Relaxed structures from a DFT study of one Mn atom on free-standing graphene with a divacancy whose 4 rim atoms are replaced by N and O in turn

They can include metastable forms and reference structures, such as a clean host or a free molecule. Learned potentials proposed many of the starting structures, and made any amorphous part.

A slab (C66MnN2O2, net moment 3 μB), relaxed in r2SCAN+rVV10:
71
Lattice="14.7285 0 0 -7.3642 12.7552 0 0 0 14" pbc="T T F"
C 1.839 6.046 6.547
C 4.295 6.02 6.532
C 3.067 6.736 6.532
C 5.523 6.709 6.543
C 0.631 3.946 6.604
C 3.076 3.922 6.58
C 5.53 3.896 6.598
C 7.992 3.882 6.641
C -0.6 4.643 6.614
C 1.857 4.639 6.567
C 4.308 4.611 6.559
C 6.761 4.592 6.597
C 9.22 4.588 6.648
C -3.068 6.026 6.646
C -0.616 6.043 6.601
C 6.751 6.002 6.57
C 9.212 6.003 6.63
C 7.978 6.712 6.599
C 10.43 6.73 6.646
C -1.85 6.753 6.631
C 0.611 6.754 6.573
C 3.054 8.145 6.553
C 5.505 8.117 6.559
C 7.961 8.113 6.615
C -1.859 8.167 6.65
C 0.6 8.163 6.596
C 4.286 8.833 6.571
C 6.73 8.81 6.601
C -0.63 8.874 6.641
C 1.832 8.86 6.594
C 4.282 10.238 6.65
C 1.833 10.274 6.647
C 9.225 0.347 6.704
C 4.265 0.369 6.734
C 6.745 0.354 6.692
C 1.853 1.815 6.735
C 4.295 1.793 6.69
C 6.762 1.769 6.675
C 9.239 1.758 6.705
O -0.56 1.866 6.721
C 3.08 2.518 6.659
C 5.528 2.482 6.653
C 7.998 2.469 6.673
C 10.484 2.451 6.717
C 12.919 2.518 6.718
C 0.666 2.562 6.662
C -1.821 3.905 6.666
C 10.459 3.874 6.68
C 11.668 4.604 6.664
C -4.306 8.151 6.666
C -3.098 8.882 6.682
C 9.182 8.851 6.669
C -5.558 10.238 6.725
C 6.696 10.193 6.663
C -3.123 10.304 6.721
C -0.637 10.287 6.673
C 5.509 10.941 6.731
O 7.921 10.888 6.741
C -1.878 10.998 6.708
C 0.6 10.987 6.672
C 3.066 10.962 6.683
C -1.863 12.409 6.708
C 0.617 12.402 6.69
C 3.097 12.387 6.728
C 11.713 0.288 6.803
C 11.743 1.729 6.761
C -4.381 11.026 6.766
C -4.351 12.468 6.808
N 1.845 0.447 6.91
N 5.516 12.309 6.91
Mn -0.002 0.003 7.468

A slab (C66MnN2O2, net moment 3 μB), relaxed in r2SCAN+rVV10:
71
Lattice="14.7285 0 0 -7.3642 12.7552 0 0 0 14" pbc="T T F"
Mn 0.001 0.011 6.544
N 1.845 0.447 7.119
N 5.515 12.311 7.084
C 11.713 0.288 7.201
C 5.508 10.941 7.247
O 7.921 10.888 7.249
C -4.381 11.026 7.247
C -4.351 12.468 7.216
C 9.225 0.346 7.307
C 4.265 0.368 7.293
C 6.745 0.354 7.329
C 11.743 1.729 7.256
C 1.853 1.815 7.298
C 4.295 1.793 7.336
C 6.762 1.769 7.344
C 9.239 1.758 7.31
O -0.56 1.865 7.312
C 7.998 2.468 7.341
C 10.484 2.451 7.299
C 12.919 2.517 7.308
C 10.459 3.874 7.336
C -4.306 8.151 7.336
C -3.097 8.881 7.328
C 9.182 8.85 7.322
C -5.558 10.238 7.272
C 4.282 10.238 7.324
C 6.695 10.193 7.31
C -3.123 10.304 7.293
C -0.637 10.287 7.338
C 1.833 10.274 7.346
C -1.877 10.998 7.31
C 0.6 10.987 7.334
C 3.066 10.962 7.305
C -1.863 12.409 7.315
C 0.617 12.402 7.323
C 3.096 12.387 7.273
C 3.08 2.518 7.368
C 5.528 2.481 7.366
C 0.665 2.561 7.372
C -1.821 3.905 7.36
C 0.631 3.945 7.423
C 3.076 3.923 7.436
C 5.53 3.896 7.408
C 7.992 3.882 7.366
C -0.6 4.642 7.411
C 1.857 4.639 7.449
C 4.308 4.611 7.443
C 6.761 4.592 7.4
C 9.22 4.588 7.359
C 11.668 4.604 7.354
C -3.069 6.026 7.368
C -0.616 6.043 7.417
C 6.75 6.002 7.411
C 9.212 6.003 7.368
C 5.523 6.709 7.43
C 7.978 6.712 7.384
C 10.43 6.73 7.358
C -1.851 6.753 7.384
C 0.611 6.754 7.434
C 3.054 8.145 7.424
C 5.504 8.116 7.405
C 7.961 8.113 7.363
C -1.859 8.167 7.363
C 0.601 8.163 7.405
C 4.285 8.833 7.396
C 6.73 8.81 7.367
C -0.63 8.874 7.368
C 1.832 8.859 7.395
C 1.839 6.047 7.456
C 4.295 6.02 7.453
C 3.067 6.736 7.454
